Relaxed structures: P63/mmc NbSe2(0001) on Fm-3m VH2(111)

3 cells of NbSe2(0001) on 4 of VH2(111), with [01-10] along [10-1]; the film is strained by −1.5% and −1.5% in the plane and +0.9% along its normal. The learned potential PET-MAD placed the film on the substrate, for up to three pairs of terminations. DFT then relaxed up to 6 Å on each side of the interface, with the rest of the substrate held and the rest of the film rigid, and the same atoms of each slab alone.

The interface (32 H, 6 Nb, 12 Se and 16 V atoms), relaxed in r2SCAN+rVV10:
66
Lattice="5.9139 0 0 -2.9569 5.1216 0 0 0 33.6" pbc="T T F"
H 0 1.697 6.778
H 2.957 1.697 6.778
H -1.478 4.258 6.778
H 1.479 4.258 6.778
V 1.48 2.552 7.546
V 4.436 2.552 7.546
V 0.001 5.113 7.546
V 2.958 5.113 7.546
H 1.477 0.845 8.072
H 4.434 0.845 8.072
H -0.001 3.406 8.072
H 2.956 3.406 8.072
H 1.477 2.558 9.286
H 4.434 2.558 9.286
H -0.002 5.119 9.286
H 2.955 5.119 9.286
V 1.476 0.853 9.894
V 4.433 0.853 9.894
V -0.002 3.413 9.894
V 2.954 3.413 9.894
H -0.002 1.705 10.485
H 2.954 1.705 10.485
H -1.481 4.265 10.485
H 1.476 4.265 10.485
H 4.429 0.848 11.7
H 1.477 0.851 11.706
H 0.005 3.409 11.701
H 2.955 3.418 11.7
V -0.001 1.696 12.304
V 2.95 1.708 12.303
V -1.471 4.268 12.304
V 1.478 4.265 12.317
H 4.435 2.557 12.82
H 5.91 0 12.884
H 1.481 2.559 12.884
H -0.002 5.115 12.884
H 2.965 1.642 14.098
H 0.045 1.747 14.099
H -1.542 4.288 14.1
H 1.475 4.265 14.128
V 4.431 2.56 14.545
V 5.858 0.084 14.672
V 1.575 2.557 14.673
V -0.053 5.035 14.673
H 4.334 0.865 15.197
H 0.035 3.321 15.195
H 3.013 3.492 15.197
H 1.475 0.851 15.287
Se -0.422 0.76 17.28
Se 2.342 2.544 17.281
Se -0.452 4.377 17.281
Nb 4.432 2.559 18.866
Nb 1.477 0.853 19.013
Nb 1.475 4.271 18.997
Se 5.396 0.886 20.621
Se 2.501 2.566 20.62
Se -0.513 4.23 20.62
Se 3.433 0.832 23.607
Se 0.477 2.539 23.607
Se 3.434 4.246 23.607
Nb 1.464 0.833 25.274
Nb 4.421 2.54 25.274
Nb 1.464 4.247 25.274
Se 3.435 0.832 26.961
Se 0.478 2.54 26.961
Se 3.435 4.247 26.961

The strained slab of P63/mmc NbSe2(0001) alone (6 Nb and 12 Se atoms), relaxed in r2SCAN+rVV10:
18
Lattice="5.9139 0 0 -2.9569 5.1216 0 0 0 23.04" pbc="T T F"
Se 5.415 0.838 6.658
Se 2.458 2.545 6.658
Se -0.499 4.252 6.658
Nb 1.476 0.846 8.344
Nb 4.433 2.553 8.344
Nb 1.477 4.261 8.344
Se 5.417 0.843 10.013
Se 2.46 2.55 10.013
Se -0.496 4.258 10.013
Se 3.415 0.834 12.992
Se 0.458 2.541 12.992
Se 3.415 4.248 12.992
Nb 1.446 0.835 14.659
Nb 4.402 2.543 14.659
Nb 1.446 4.25 14.659
Se 3.417 0.835 16.346
Se 0.46 2.542 16.346
Se 3.417 4.249 16.346
